Tetragonal Tl2MnF4 from first principles

Tl2MnF4 was derived from Cs2SrF4 (I4/mmm; itself a constructed crystal) by replacing Sr by Mn, then replacing Cs by Tl.

How was it computed?
VASP relaxed the cell in r2SCAN, with PBE PAW potentials (F, Mn_pv, Tl_d), a 520 eV cutoff, Gaussian smearing of 0.02 eV. That geometry also served for the hybrid HSE06 (VASP). A copy was also relaxed with PBEsol (GPAW).

Computing times, on virtual CPUs of a shared Intel Xeon server
Method | k-points | One run
r2SCAN (VASP) | 6×6×6 | not given
PBEsol (GPAW) | 6×6×6 | 2.2 min on 8 CPUs
rSCAN (VASP) | 6×6×6 | not given
r2SCAN0 (VASP) | 3×3×3 | not given
HSE06 (VASP) | 3×3×3 | not given
PBEsol+DMFT (w2dynamics) | 8×8×8 | not given
One run is the wall time to compute the 7-atom cell from scratch, at fixed geometry with those k-points, plus any analysis of its bands, orbitals and charges, which differs between methods. DMFT's k-points and times are for primitive cells, which can have fewer atoms, and one run covers its bands and all the iterations of its loop.

Spin-orbit coupling is left out of the properties listed below, though the crystal holds Tl. The formation energy's elemental references include antiferromagnetic fcc Mn. The spins were started parallel, and another order may lie lower.

What does the calculation predict?
Property | Method and value
Band gap (eV) | r2SCAN gives 1.15, HSE06 gives 2.68, PBEsol gives 0.34
Formation energy (eV/atom) | r2SCAN gives −2.360, PBEsol gives −1.885
Spin moment per atom (μB) | r2SCAN gives 0.71, HSE06 gives 0.71, PBEsol gives 0.71
Volume per atom (Å³) | r2SCAN gives 17.47, PBEsol gives 17.30
Harmonic-mean electron mass (m_e) | r2SCAN gives 0.463

In r2SCAN the valence edge is mainly Mn d and F p; the conduction edge is mainly Tl p. In VASP, PBEsol gives a band gap of 0.51 eV (while in GPAW it gives 0.34 eV). Dynamical mean-field theory (PBEsol+DMFT in w2dynamics; U = 6.8 eV and J = 0.76 eV on Mn d; a static U of 12 eV on F p) describes the paramagnet at 600 K. Such results depend on U and J, and a gap is typically 0.6 eV off. The paramagnet is an insulator, whose states are 71% Mn d just below the gap and 2% just above. It has a gap of about 4.3 eV and unscreened d moments of up to 4.9 μB.

What is known of its stability?
At 0 K, r2SCAN finds it unstable against strain.

Where are the atoms?
The crystal is tetragonal (I4/mmm). Its primitive cell in fractional coordinates:
a, b, c = 4.202, 4.202, 7.537 Å; α, β, γ = 106.18°, 73.82°, 90°
F 0.5 0 0
F 0 0.5 0
F 0.152 0.848 0.6961
F 0.848 0.152 0.3039
Mn 0 0 0
Tl 0.3496 0.6504 0.3008
Tl 0.6504 0.3496 0.6992